Relaxed point defects in Y2CaIr2Si2Ge (Cmcm)

Each is one defect in a periodic cell, named by the atoms that it adds and removes. Nearby atoms may have rearranged, and its site needn't be the most stable one. Unless it was free, the lattice is the bulk crystal's, which may come from another functional.

One interstitial He atom (Ca10Ge10HeIr20Si20Y20), relaxed in r2SCAN with the lattice free:
81
Lattice="0 10.6372 -0.0001 -10.5714 -5.3186 0.0001 0 -0.0002 13.9089" pbc="T T T"
Si -10.563 -4.084 0.526
Si -8.457 1.237 0.506
Si -4.226 1.229 0.516
Si -2.117 6.548 0.516
Si -6.351 6.553 0.526
Ir -8.457 -3.044 0.99
Ir -6.344 2.235 1.013
Ir -2.114 2.241 1.023
Ir -4.229 7.559 1.023
Ir 0.001 7.554 1.013
Y -6.343 -0.846 1.587
Y -2.105 -0.848 1.587
Y -8.457 4.432 1.588
Y -4.238 4.47 1.587
Y 0 4.472 1.587
Ge -8.457 -1.744 3.47
Ge -4.215 -1.709 3.47
Ca -8.457 1.495 3.47
Ca -4.217 1.503 3.47
Ca -0.075 1.532 3.47
Ge -6.342 3.555 3.47
Ge -2.128 3.609 3.47
He -8.457 5.886 3.473
Ca -2.126 6.822 3.47
Ca -6.268 6.851 3.47
Ge -0.001 8.874 3.47
Y -6.343 -0.846 5.353
Y -2.104 -0.848 5.354
Y -8.457 4.431 5.353
Y -4.238 4.47 5.354
Y 0.001 4.473 5.353
Ir -6.344 2.236 5.927
Ir -2.114 2.24 5.917
Ir -4.229 7.559 5.917
Ir 0.001 7.554 5.927
Ir -8.457 -3.044 5.951
Si -10.563 -4.084 6.415
Si -8.457 1.237 6.433
Si -4.226 1.229 6.424
Si -2.117 6.548 6.424
Si -6.351 6.553 6.415
Si -8.457 -1.207 7.486
Si -4.228 -1.224 7.477
Si -6.343 4.096 7.479
Si -2.115 4.095 7.477
Si 0.001 9.415 7.479
Ir -6.342 -2.228 7.981
Ir -8.457 3.092 7.992
Ir -4.229 3.088 7.977
Ir -0.001 3.091 7.981
Ir -2.114 8.406 7.977
Y -6.341 0.852 8.55
Y -2.11 0.858 8.544
Y -8.457 6.172 8.547
Y -4.233 6.177 8.543
Y -0.002 6.171 8.55
Ca -8.457 -1.497 10.424
Ca -4.226 -1.496 10.424
Ge -8.457 1.742 10.425
Ge -4.226 1.746 10.425
Ge 0.001 1.748 10.424
Ca -6.343 3.82 10.425
Ca -2.117 3.822 10.424
Ge -6.343 7.067 10.424
Ge -2.116 7.064 10.425
Ca 0 9.139 10.425
Y -6.341 0.851 12.299
Y -2.11 0.858 12.306
Y -8.457 6.173 12.302
Y -4.233 6.177 12.306
Y -0.002 6.17 12.299
Ir -6.342 -2.229 12.868
Ir -8.457 3.093 12.857
Ir -4.229 3.088 12.872
Ir -0.001 3.09 12.868
Ir -2.114 8.407 12.872
Si -8.457 -1.207 13.362
Si -4.228 -1.224 13.372
Si -6.344 4.096 13.371
Si -2.115 4.094 13.372
Si 0.001 9.415 13.371
